Relaxed structures: In0.125Al0.875As/GaAs0.8125P0.1875 on GaAs(001)

Each layer is strained to the substrate's lattice, and an alloy is one quasirandom cell.

A superlattice of the two layers (Al20As44Ga24In4P4), relaxed in r2SCAN:
96
Lattice="7.9917 0 0 0 7.9917 0 0 0 34.0579" pbc="T T T"
Al 0.024 4.019 0.733
Al 3.974 4.059 0.716
Al 3.97 7.927 0.714
In 0.027 7.975 0.737
As 5.993 4.11 2.091
As 2.004 4.007 2.192
As 5.89 7.882 2.181
As 2.105 7.985 2.282
Al 2.02 2.016 3.644
In 5.971 2.021 3.629
Al 2.009 5.978 3.662
Al 5.983 5.975 3.657
As 0.092 1.998 5.134
As 3.998 5.98 5.092
As 7.99 5.992 5.073
As 3.9 2.006 5.173
Al 0.013 4.007 6.521
Al 3.985 4.01 6.529
Al 0.011 7.979 6.521
Al 3.984 7.973 6.529
As 5.994 0 7.94
As 2.008 4.005 7.939
As 5.985 3.994 7.921
As 1.997 7.983 7.958
Al 2.014 2.01 9.355
Al 5.977 2.009 9.356
Al 2.012 5.983 9.351
Al 5.976 5.981 9.351
As 0.001 2.092 10.728
As 0.008 5.899 10.707
As 3.994 1.996 10.813
As 3.982 5.996 10.792
Al 0.019 4.009 12.224
Al 3.979 4.007 12.225
In 0.022 7.98 12.237
Al 3.976 7.98 12.232
As 5.997 4.091 13.596
As 1.998 3.992 13.687
As 5.893 7.897 13.698
As 2.1 0.006 13.788
Al 2.016 5.972 15.147
Al 5.977 5.968 15.148
Al 2.012 2.022 15.163
In 5.986 2.025 15.161
As 0.002 5.988 16.544
As 3.995 5.967 16.585
As 0.098 2.001 16.665
As 3.901 2.018 16.68
Ga 0.017 4.031 18.026
Ga 0.016 7.954 18.017
Ga 3.981 7.968 18.012
Ga 3.98 4.016 18.055
As 5.998 4.01 19.427
As 2.002 7.958 19.445
As 5.991 7.976 19.41
As 1.994 4.028 19.464
Ga 1.993 1.994 20.815
Ga 5.999 1.994 20.807
Ga 2.038 5.997 20.897
Ga 5.954 5.997 20.858
As 3.998 1.997 22.206
As 7.99 1.995 22.232
P 4.005 5.995 22.226
As 7.983 5.996 22.248
Ga 7.989 0.001 23.647
Ga 4 4.037 23.577
Ga 7.99 3.995 23.646
Ga 3.999 7.95 23.578
As 2.023 4.002 25.019
As 5.97 4 25.023
As 2.021 7.986 25.016
As 5.971 7.987 25.019
Ga 2.052 1.995 26.423
Ga 5.94 1.995 26.423
Ga 2.045 5.997 26.432
Ga 5.947 5.997 26.432
P 3.998 1.99 27.778
As 7.989 1.997 27.791
P 3.997 6.002 27.781
As 7.991 5.996 27.795
Ga 3.999 0.003 29.11
Ga 3.998 3.994 29.073
Ga 7.988 4 29.198
Ga 7.988 7.989 29.206
As 2.045 3.994 30.527
As 5.945 4.002 30.544
As 2.028 0.003 30.562
As 5.963 7.988 30.579
Ga 2.071 5.979 31.946
Ga 2.035 2.014 31.952
Ga 5.954 2.014 31.962
Ga 5.916 5.98 31.986
As 0.003 2.094 33.306
As 0.019 5.9 33.266
As 3.99 1.999 33.429
P 3.969 5.992 33.379
